Relaxed surfaces of Ni2GeSi (P21/m)

Miller indices refer to the conventional cell with roughly a = 5.3 Å, b = 3.4 Å, c = 5.8 Å, beta = 90.1°. A slab's termination, or an adsorbate's site, needn't be the most stable one. Unless it was free, the lattice is the bulk crystal's, which may come from another functional.

A (011) slab with H added as an adsorbate (Ge6HNi12Si6), relaxed in RPBE with the first 14 atoms held:
25
Lattice="5.3214 0 0 -0.0035 6.7567 0 0 0 21.8991" pbc="T T F"
Ge 1.747 4.009 5.7
Si 0.963 0.638 6.06
Ni 2.682 1.963 6.725
Ni 0.06 5.403 6.746
Ni 0.065 2.608 6.885
Ni 2.592 6.077 6.986
Ge 3.656 4.045 7.648
Si 4.334 0.634 7.657
Ge 1.62 2.528 8.753
Si 1.012 5.885 8.768
Ni 2.714 0.472 9.496
Ni 5.298 3.984 9.616
Ni 0.02 1.028 9.783
Ni 2.604 4.54 9.904
Ge 3.691 2.489 10.627
Si 4.294 5.88 10.621
Ge 1.696 0.941 11.749
Si 0.981 4.372 11.788
Ni 5.271 2.379 12.44
Ni 2.762 5.668 12.456
Ni 5.266 6.352 12.607
Ni 2.659 3.031 12.669
Si 4.378 4.327 13.488
Ge 3.612 1.001 13.655
H 4.778 4.369 14.942

A (011) slab with H added as an adsorbate (Ge6HNi12Si6), relaxed in RPBE with the first 14 atoms held:
25
Lattice="5.3214 0 0 -0.0035 6.7567 0 0 0 21.8991" pbc="T T F"
Ge 1.747 4.009 5.7
Si 0.963 0.638 6.06
Ni 2.682 1.963 6.725
Ni 0.06 5.403 6.746
Ni 0.065 2.608 6.885
Ni 2.592 6.077 6.986
Ge 3.656 4.045 7.648
Si 4.334 0.634 7.657
Ge 1.62 2.528 8.753
Si 1.012 5.885 8.768
Ni 2.714 0.472 9.496
Ni 5.298 3.984 9.616
Ni 0.02 1.028 9.783
Ni 2.604 4.54 9.904
Ge 3.702 2.494 10.622
Si 4.309 5.878 10.619
Ge 1.647 0.976 11.767
Si 0.954 4.369 11.753
Ni 2.711 5.686 12.399
Ni 5.23 2.406 12.568
Ni 2.635 3.057 12.642
Ni 5.263 6.339 12.655
Si 4.335 4.377 13.364
Ge 3.605 0.959 13.638
H 3.058 0.95 15.098

A (011) slab with OH added as an adsorbate (Ge6HNi12OSi6), relaxed in RPBE with the first 14 atoms held:
26
Lattice="5.3214 0 0 -0.0035 6.7567 0 0 0 21.8991" pbc="T T F"
Ge 1.747 4.009 5.7
Si 0.963 0.638 6.06
Ni 2.682 1.963 6.725
Ni 0.06 5.403 6.746
Ni 0.065 2.608 6.885
Ni 2.592 6.077 6.986
Ge 3.656 4.045 7.648
Si 4.334 0.634 7.657
Ge 1.62 2.528 8.753
Si 1.012 5.885 8.768
Ni 2.714 0.472 9.496
Ni 5.298 3.984 9.616
Ni 0.02 1.028 9.783
Ni 2.604 4.54 9.904
Ge 3.693 2.486 10.631
Si 4.294 5.88 10.62
Ge 1.677 0.952 11.747
Si 0.984 4.386 11.778
Ni 5.262 2.407 12.462
Ni 2.762 5.678 12.458
Ni 5.258 6.352 12.606
Ni 2.65 3.042 12.662
Si 4.355 4.337 13.493
Ge 3.588 1.002 13.637
O 4.685 4.455 15.136
H 0.113 3.925 15.451

A (001) slab with H added as an adsorbate (Ge8HNi16Si8), relaxed in RPBE with the first 22 atoms held:
33
Lattice="3.4335 5.3214 0 -3.4335 5.3214 0 0 0 24.5828" pbc="T T F"
Ge 0.858 3.604 5.778
Ge 0.858 8.925 5.778
Ni -0.858 5.239 6.517
Ni 2.575 5.239 6.517
Ni -0.858 2.588 7.119
Ni -0.858 7.909 7.119
Si -2.575 6.31 7.602
Si 0.858 6.31 7.602
Si -0.858 4.317 8.614
Si 2.575 4.317 8.614
Ni 0.858 2.711 9.181
Ni 0.858 8.033 9.181
Ni -2.575 5.322 9.853
Ni 0.858 5.322 9.853
Ge -0.858 1.654 10.522
Ge -0.858 6.975 10.522
Ge 0.858 3.664 11.561
Ge 0.858 8.986 11.561
Ni -0.858 5.317 12.23
Ni 2.575 5.317 12.23
Ni -0.858 2.607 12.902
Ni -0.858 7.928 12.902
Si -2.59 6.323 13.461
Si 0.874 6.323 13.461
Si -0.858 4.287 14.42
Si 2.575 4.347 14.559
Ni 0.829 2.728 14.983
Ni 0.888 8.05 14.983
Ni -2.421 5.432 15.586
Ni 0.704 5.432 15.586
Ge -0.858 1.506 16.211
Ge -0.858 7.171 16.395
H -0.858 7.584 17.906

A (001) slab with H added as an adsorbate (Ge8HNi16Si8), relaxed in RPBE with the first 22 atoms held:
33
Lattice="3.4335 5.3214 0 -3.4335 5.3214 0 0 0 24.5828" pbc="T T F"
Ge 0.858 3.604 5.778
Ge 0.858 8.925 5.778
Ni -0.858 5.239 6.517
Ni 2.575 5.239 6.517
Ni -0.858 2.588 7.119
Ni -0.858 7.909 7.119
Si -2.575 6.31 7.602
Si 0.858 6.31 7.602
Si -0.858 4.317 8.614
Si 2.575 4.317 8.614
Ni 0.858 2.711 9.181
Ni 0.858 8.033 9.181
Ni -2.575 5.322 9.853
Ni 0.858 5.322 9.853
Ge -0.858 1.654 10.522
Ge -0.858 6.975 10.522
Ge 0.858 3.664 11.561
Ge 0.858 8.986 11.561
Ni -0.858 5.317 12.23
Ni 2.575 5.317 12.23
Ni -0.858 2.607 12.902
Ni -0.858 7.928 12.902
Si -2.579 6.323 13.494
Si 0.863 6.324 13.495
Si -0.857 4.303 14.353
Si 2.577 4.359 14.57
Ni 0.789 2.739 14.982
Ni 0.931 8.06 14.983
Ni -2.336 5.436 15.629
Ni 0.622 5.436 15.63
Ge -0.856 1.436 16.201
H -0.857 5.5 16.546
Ge -0.856 7.545 16.569

A (001) slab with OH added as an adsorbate (Ge8HNi16OSi8), relaxed in RPBE with the first 22 atoms held:
34
Lattice="3.4335 5.3214 0 -3.4335 5.3214 0 0 0 24.5828" pbc="T T F"
Ge 0.858 3.604 5.778
Ge 0.858 8.925 5.778
Ni -0.858 5.239 6.517
Ni 2.575 5.239 6.517
Ni -0.858 2.588 7.119
Ni -0.858 7.909 7.119
Si -2.575 6.31 7.602
Si 0.858 6.31 7.602
Si -0.858 4.317 8.614
Si 2.575 4.317 8.614
Ni 0.858 2.711 9.181
Ni 0.858 8.033 9.181
Ni -2.575 5.322 9.853
Ni 0.858 5.322 9.853
Ge -0.858 1.654 10.522
Ge -0.858 6.975 10.522
Ge 0.858 3.664 11.561
Ge 0.858 8.986 11.561
Ni -0.858 5.317 12.23
Ni 2.575 5.317 12.23
Ni -0.858 2.607 12.902
Ni -0.858 7.928 12.902
Si -2.589 6.332 13.458
Si 0.873 6.329 13.452
Si -0.86 4.301 14.42
Si 2.577 4.339 14.54
Ni 0.809 2.731 14.996
Ni 0.908 8.049 14.983
Ni -2.45 5.422 15.576
Ni 0.734 5.421 15.571
Ge -0.864 1.515 16.226
Ge -0.85 7.167 16.343
O -0.729 7.491 18.142
H -1.612 7.622 18.529
